Relaxed surfaces of AuAg7P8N16 (P-4)

Miller indices refer to the conventional cell with roughly a = 6.9 Å, c = 7.4 Å. A slab's termination, or an adsorbate's site, needn't be the most stable one. Unless it was free, the lattice is the bulk crystal's, which may come from another functional.

A (100) slab (28 Ag, 4 Au, 64 N and 32 P atoms), relaxed in r2SCAN with the first 52 atoms held:
128
Lattice="7.4737 0 0 0 13.759 0 0 0 28.1543" pbc="T T F"
N 0.939 0.445 11.533
N 4.675 3.878 11.528
N 0.939 7.324 11.533
N 4.675 10.757 11.528
N 2.799 2.164 12.366
N 6.539 5.602 12.361
N 2.799 9.044 12.366
N 6.539 12.481 12.361
Ag 3.731 0 12.804
P 7.468 0 12.804
Ag 0 3.44 12.804
P 3.737 3.44 12.804
Ag 3.731 6.88 12.804
P 7.468 6.88 12.804
Ag 0 10.319 12.804
P 3.737 10.319 12.804
N 6.539 1.278 13.246
N 2.799 4.715 13.242
N 6.539 8.157 13.246
N 2.799 11.595 13.242
N 4.675 3.002 14.08
N 0.939 6.435 14.075
N 4.675 9.881 14.08
N 0.939 13.314 14.075
Ag 1.866 1.718 14.538
P 5.6 1.719 14.52
P 1.873 5.156 14.525
Ag 5.608 5.174 14.526
Ag 1.866 8.597 14.538
P 5.6 8.598 14.52
P 1.873 12.035 14.525
Ag 5.608 12.053 14.526
N 4.655 0.452 14.96
N 0.935 3.882 14.966
N 4.655 7.331 14.96
N 0.935 10.762 14.966
N 6.534 2.169 15.799
N 2.819 5.596 15.792
N 6.534 9.048 15.799
N 2.819 12.475 15.792
Au 0 0 16.244
P 3.737 0 16.244
P 0.005 3.44 16.244
Ag 3.743 3.44 16.244
Au 0 6.88 16.244
P 3.737 6.88 16.244
P 0.005 10.319 16.244
Ag 3.743 10.319 16.244
N 2.819 1.284 16.695
N 6.534 4.711 16.688
N 2.819 8.163 16.695
N 6.534 11.59 16.688
Ag 2.536 2.939 7.015
N 4.75 3.09 7.031
Ag 2.536 9.819 7.015
N 4.75 9.97 7.031
Ag 5.555 5.242 7.535
Ag 5.555 12.121 7.535
P 1.664 5.448 7.792
P 1.664 12.327 7.792
P 5.257 1.976 7.987
P 5.257 8.856 7.987
N 4.614 0.505 8.095
N 0.879 3.994 8.055
N 4.614 7.385 8.095
N 0.879 10.874 8.055
Au 0.315 0.344 8.173
Au 0.315 7.223 8.173
N 6.657 2.092 8.825
N 6.657 8.971 8.825
N 2.849 5.583 8.992
N 2.849 12.462 8.992
P 0.021 3.471 9.347
P 0.021 10.35 9.347
P 3.73 0.022 9.404
Ag 3.712 3.458 9.444
P 3.73 6.902 9.404
Ag 3.712 10.338 9.444
N 2.813 1.298 9.83
N 6.484 4.646 9.791
N 2.813 8.178 9.83
N 6.484 11.526 9.791
N 0.936 3 10.629
N 0.936 9.88 10.629
N 4.714 6.463 10.654
N 4.714 13.343 10.654
P 1.856 1.708 11.078
Ag 5.643 1.72 11.079
Ag 1.803 5.212 11.071
P 5.625 5.162 11.061
P 1.856 8.587 11.078
Ag 5.643 8.6 11.079
P 5.625 12.041 11.061
Ag 1.803 12.091 11.071
N 0.936 3.001 17.533
N 4.588 6.386 17.534
N 0.936 9.881 17.533
N 4.588 13.266 17.534
Ag 1.827 5.186 17.851
Ag 1.827 12.065 17.851
P 1.96 1.809 18.001
P 5.615 5.222 17.956
P 1.96 8.688 18.001
P 5.615 12.101 17.956
P 7.166 0.351 18.55
N 4.786 3.946 18.555
P 7.166 7.231 18.55
N 4.786 10.826 18.555
N 1.287 0.512 18.79
Ag 5.74 2.077 18.801
N 1.287 7.392 18.79
Ag 5.74 8.957 18.801
N 6.613 5.787 19.136
N 6.613 12.666 19.136
N 2.864 2.373 19.253
N 2.864 9.253 19.253
P 3.407 3.87 19.388
P 3.407 10.749 19.388
Ag 3.649 0.15 19.866
Ag 3.649 7.029 19.866
Ag 0.683 4.74 20.325
Ag 0.683 11.619 20.325
N 2.925 4.919 20.418
N 2.925 11.798 20.418
N 0.383 2.826 21.844
N 0.383 9.706 21.844
N 0.812 1.85 22.095
N 0.812 8.729 22.095

A (100) slab (14 Ag, 2 Au, 32 N and 16 P atoms), relaxed in r2SCAN with the first 28 atoms held:
64
Lattice="6.8795 0 0 0 7.4737 0 0 0 27.3306" pbc="T T F"
Au 0 0 11.082
P 3.44 0.005 11.082
P 0 3.737 11.082
Ag 3.44 3.743 11.082
N 5.596 2.819 11.534
N 2.169 6.534 11.527
N 3.882 0.935 12.36
N 0.452 4.655 12.366
Ag 1.718 1.866 12.788
P 5.156 1.873 12.801
P 1.719 5.6 12.806
Ag 5.174 5.608 12.8
N 3.002 4.675 13.246
N 6.435 0.939 13.251
N 4.715 2.799 14.084
N 1.278 6.539 14.08
Ag 3.44 0 14.522
Ag 0 3.731 14.522
P 3.44 3.737 14.522
P 0 7.468 14.522
N 2.164 2.799 14.96
N 5.602 6.539 14.964
N 0.445 0.939 15.793
N 3.878 4.675 15.798
P 1.724 1.873 16.243
Ag 1.706 5.608 16.244
P 5.161 5.6 16.238
Ag 5.162 1.866 16.256
N 4.872 2.885 7.069
N 1.418 6.619 7.052
Ag 0.11 3.515 7.315
Ag 3.535 7.247 7.319
P 3.761 3.425 7.985
P 0.311 7.161 7.976
N 2.251 2.816 8.091
N 5.679 6.555 8.088
N 0.424 1.043 8.882
N 3.862 4.768 8.913
Ag 1.694 5.517 9.23
Ag 5.147 1.785 9.264
P 1.763 1.894 9.365
P 5.207 5.625 9.363
N 3.001 0.924 9.805
N 6.438 4.65 9.8
N 1.296 2.829 10.634
N 4.733 6.554 10.643
N 6.455 4.683 16.634
N 3.028 0.973 16.735
N 1.294 2.823 17.51
N 4.677 6.45 17.538
P 0.03 3.759 17.889
P 3.559 0.042 17.971
Ag 3.408 3.704 18.021
N 5.592 2.866 18.351
N 2.163 6.711 18.533
N 0.427 4.726 19.167
N 4.152 0.849 19.263
P 1.928 5.305 19.337
P 5.499 1.658 19.423
Au 0.767 0.393 19.525
Ag 5.093 5.383 19.826
N 2.937 4.628 20.31
N 6.431 1.589 20.695
Ag 1.409 2.887 20.804

A (111) slab (21 Ag, 3 Au, 48 N and 24 P atoms), relaxed in r2SCAN with the first 32 atoms held:
96
Lattice="9.7291 0 0 4.8645 8.9174 0 0 0 25.6256" pbc="T T F"
Ag 2.444 2.042 11.296
Ag 7.286 2.051 11.282
Ag 4.856 6.494 11.296
Ag 9.738 6.507 11.277
N 4.276 0.578 11.798
N 9.137 0.603 11.796
N 6.713 5.062 11.798
N 11.571 5.057 11.798
Au 4.865 3.61 12.307
Ag 9.729 3.61 12.307
Ag 7.297 8.064 12.304
Ag 12.161 8.074 12.31
P 4.861 0.712 13.325
P 9.732 0.714 13.322
N 1.216 1.822 13.341
N 6.084 1.815 13.344
P 7.299 5.178 13.332
P 12.159 5.182 13.326
N 8.517 6.279 13.338
N 3.637 6.294 13.352
N 3.016 3.732 13.841
N 7.887 3.73 13.836
N 5.453 8.181 13.818
N 10.321 8.189 13.842
N 3.649 1.178 14.331
N 8.51 1.177 14.323
P 2.432 2.279 14.343
P 7.297 2.288 14.349
N 10.941 5.633 14.33
N 6.092 5.652 14.338
P 4.865 6.742 14.346
P 9.729 6.742 14.346
Au 10.431 6.533 7.217
Ag 5.28 8.787 7.245
Ag 2.671 4.483 7.292
Ag 5.364 0.945 7.413
Ag 8.039 5.363 7.446
Ag 8.021 1.653 7.617
N 9.124 3.495 7.705
N 6.858 7.375 7.738
N 11.648 8.084 7.655
N 4.31 3.052 7.76
Ag 2.48 1.739 8.203
Ag 4.934 6.147 8.178
P 4.901 3.312 9.243
P 9.724 3.437 9.211
P 7.337 7.737 9.246
P 12.15 7.891 9.22
N 8.525 0.058 9.273
N 6.136 4.407 9.266
N 10.986 4.475 9.294
N 8.536 8.874 9.274
N 10.354 1.928 9.674
N 12.773 6.398 9.665
N 5.493 1.879 9.817
N 7.935 6.345 9.882
P 9.764 0.49 10.245
P 4.874 0.433 10.266
N 3.716 3.874 10.328
P 7.325 4.89 10.271
P 12.181 4.958 10.252
N 6.107 8.29 10.275
N 10.976 8.263 10.325
N 8.563 3.808 10.354
Ag 4.897 3.807 15.248
Ag 9.743 3.794 15.27
Ag 7.301 8.272 15.265
Ag 12.111 8.263 15.377
N 1.825 2.412 15.861
N 6.678 2.43 15.865
N 4.274 6.83 15.872
N 9.079 6.825 15.853
Au 9.46 0.931 16.371
Ag 4.822 0.958 16.407
Ag 7.202 5.461 16.405
Ag 12.077 5.507 16.406
P 2.27 2.522 17.432
P 9.632 7.004 17.403
N 10.814 8.102 17.39
P 7.163 2.458 17.46
P 4.658 6.987 17.466
N 3.351 3.748 17.62
N 5.803 8.205 17.601
N 8.199 3.745 17.65
N 7.789 1.067 17.946
P 4.862 4.061 17.917
P 9.701 4.068 17.94
P 7.307 8.531 17.906
N 2.902 1.119 17.966
N 5.339 5.556 17.963
N 10.184 5.557 17.973
N 5.817 2.881 18.275
N 10.695 2.916 18.292
N 8.316 7.405 18.28
N 13.16 7.371 18.359
P 12.022 8.529 18.532

A (101) slab (21 Ag, 3 Au, 48 N and 24 P atoms), relaxed in r2SCAN with the first 40 atoms held:
96
Lattice="6.8795 0 0 0 10.1579 0 0 0 29.5888" pbc="T T F"
N 4.715 0.866 12.268
N 0.452 3.395 12.261
N 4.711 5.949 12.262
N 0.445 8.498 12.266
N 2.164 0.273 12.912
N 3.002 2.813 12.922
N 2.169 5.346 12.916
N 2.997 7.891 12.918
Ag 0 1.255 13.221
P 3.44 1.259 13.225
P 1.719 3.793 13.224
Ag 5.174 3.802 13.225
Au 0 6.338 13.225
P 3.44 6.342 13.229
P 1.724 8.881 13.229
Ag 5.162 8.867 13.234
N 3.878 1.085 14.799
N 1.278 3.621 14.797
N 3.882 6.161 14.798
N 1.284 8.718 14.802
N 6.428 0.475 15.433
N 5.602 3.022 15.449
N 6.435 5.561 15.457
N 5.596 8.106 15.467
P 5.161 1.468 15.75
Ag 1.718 6.556 15.744
Ag 1.706 1.47 15.759
P 0 4.005 15.752
Ag 3.44 4.009 15.756
P 5.156 6.553 15.759
P 0 9.088 15.756
Ag 3.44 9.092 15.76
N 4.711 1.289 17.323
N 0.445 3.839 17.327
N 4.715 6.365 17.329
N 0.452 8.894 17.322
N 2.169 0.687 17.978
N 2.997 3.232 17.98
N 2.164 5.772 17.974
N 3.002 8.312 17.983
N 4.839 0.482 7.205
N 4.831 5.765 7.215
Ag 5.203 8.269 7.211
Ag 5.138 3.448 7.262
Au 6.854 0.367 7.56
Ag 0.024 5.593 7.672
N 3.087 2.411 7.839
N 2.969 7.502 7.824
N 2.205 4.975 7.945
N 2.152 10.094 7.922
P 3.622 0.843 8.154
P 3.581 5.972 8.161
P 2.176 3.491 8.525
P 2.077 8.594 8.484
N 1.165 3.107 9.672
N 1.164 8.212 9.708
N 3.852 0.683 9.793
N 3.834 5.797 9.803
N 6.437 0.075 10.429
N 5.571 2.609 10.39
N 6.424 5.136 10.365
N 5.576 7.695 10.391
Ag 1.686 1.025 10.671
P 5.172 1.058 10.699
P 6.815 3.6 10.698
Ag 3.523 3.657 10.725
Ag 1.66 6.106 10.687
P 5.174 6.147 10.689
Ag 3.504 8.717 10.719
P 6.805 8.695 10.711
Au 6.802 1.622 18.238
P 3.43 1.688 18.335
P 1.723 4.209 18.31
Ag 0.04 6.756 18.286
P 3.419 6.759 18.282
P 1.712 9.273 18.325
Ag 5.153 4.222 18.39
Ag 5.177 9.293 18.404
N 1.276 3.985 19.799
N 3.948 6.542 19.845
N 1.212 9.094 19.797
N 4.047 1.398 19.86
P 5.573 1.858 20.284
P 5.404 7.015 20.328
N 6.508 5.956 20.595
N 5.689 3.412 20.66
N 5.618 8.537 20.682
P 0.165 4.389 20.909
P 0.186 9.376 21.028
N 6.529 0.835 21.062
Ag 2.821 5.233 21.32
Ag 2.793 0.074 21.407
N 0.848 4.449 22.349
Ag 1.064 2.199 22.443
N 0.943 9.089 22.384
Ag 1.021 6.905 22.624

A (210) slab (28 Ag, 4 Au, 64 N and 32 P atoms), relaxed in r2SCAN with the first 60 atoms held:
128
Lattice="7.4737 0 0 0 15.383 0 0 0 28.4326" pbc="T T F"
N 0.939 1.709 11.612
N 6.534 7.489 11.644
N 4.655 9.4 11.627
N 2.799 15.182 11.636
P 0.005 6.153 11.815
Ag 3.743 6.153 11.815
Ag 0 13.845 11.815
P 3.737 13.845 11.815
N 4.655 2.907 12.003
N 6.534 4.818 11.985
N 0.939 10.598 12.018
N 2.799 12.508 11.994
P 1.873 0.766 12.587
Ag 5.608 0.783 12.58
Ag 1.866 8.456 12.571
P 5.6 8.463 12.587
N 2.819 4.427 13.183
N 0.935 6.329 13.156
N 6.539 12.109 13.178
N 4.675 14.023 13.152
Au 0 3.077 13.353
P 3.737 3.077 13.353
Ag 3.731 10.768 13.353
P 7.468 10.768 13.353
N 2.819 1.726 13.523
N 6.539 9.427 13.529
N 4.675 7.513 13.555
N 0.935 15.207 13.551
P 1.873 5.387 14.12
Ag 5.608 5.371 14.127
Ag 1.866 13.08 14.136
P 5.6 13.073 14.119
N 6.534 1.336 14.721
N 4.655 3.247 14.704
N 2.799 9.028 14.713
N 0.939 10.939 14.689
P 0.005 0 14.892
Ag 3.743 0 14.892
Ag 0 7.692 14.892
P 3.737 7.692 14.892
N 0.939 4.444 15.094
N 2.799 6.355 15.07
N 4.655 12.136 15.079
N 6.534 14.047 15.062
Ag 1.866 2.303 15.647
P 5.6 2.31 15.664
P 1.873 9.996 15.663
Ag 5.608 10.012 15.656
N 0.935 0.176 16.232
N 4.675 7.87 16.228
N 6.539 5.956 16.254
N 2.819 13.657 16.26
Ag 3.731 4.615 16.43
P 7.468 4.615 16.43
Au 0 12.306 16.43
P 3.737 12.306 16.43
N 4.675 1.36 16.631
N 6.539 3.274 16.605
N 0.935 9.054 16.627
N 2.819 10.956 16.6
N 1.275 13.029 7.486
N 3.96 3.772 7.626
Ag 2.421 10.961 7.815
Ag 4.977 11.852 7.803
Ag 3.194 13.819 7.797
Ag 4.856 1.919 8.012
Au 0.799 15.06 7.968
Ag 2.065 2.879 8.109
N 6.978 11.15 8.196
Au 0.135 9.337 8.411
N 4.609 15.268 8.483
N 2.784 5.972 8.559
N 0.621 7.474 8.56
N 6.56 13.658 8.604
P 0.25 12.513 8.675
P 3.803 4.804 8.775
N 0.772 1.46 8.9
Ag 6.255 6.459 9.184
Ag 2.851 0.652 9.516
P 1.78 6.827 9.463
P 5.58 14.567 9.574
N 6.49 2.879 10.108
N 4.77 4.924 10.073
N 2.748 10.553 10.128
N 0.906 12.499 10.15
P 7.369 1.55 10.285
N 2.868 7.813 10.305
N 6.47 0.199 10.507
N 4.71 13.566 10.528
N 1.024 5.877 10.557
P 3.324 9.231 10.759
Ag 5.668 11.462 10.776
Ag 1.828 3.778 10.946
P 5.617 3.815 11.051
P 1.831 11.584 11.075
Ag 1.774 6.866 17.226
P 5.624 6.958 17.186
Ag 5.484 14.618 17.17
P 1.934 14.702 17.181
N 2.889 2.971 17.707
N 4.714 12.56 17.706
N 0.916 4.832 17.751
N 6.604 10.649 17.787
P 3.701 1.573 17.948
P 7.446 9.242 17.943
N 2.782 0.284 18.125
N 4.769 5.952 18.246
N 6.495 7.942 18.154
N 1.052 13.751 18.219
P 1.797 3.765 18.692
P 5.612 11.615 18.715
Ag 5.726 3.705 18.797
Ag 2.737 10.567 18.923
P 3.358 6.087 18.998
P 7.217 13.974 19.032
N 4.659 1.711 19.297
Ag 0.48 1.886 19.294
N 0.898 9.318 19.308
N 6.731 0.042 19.535
N 2.669 4.829 19.621
N 2.991 7.528 19.553
N 6.519 12.695 19.59
Ag 5.037 8.76 19.74
N 4.688 10.904 19.821
P 5.131 0.363 20.031
P 1.988 8.648 20.276
Ag 4.438 12.852 20.866
N 4.354 14.94 21.051
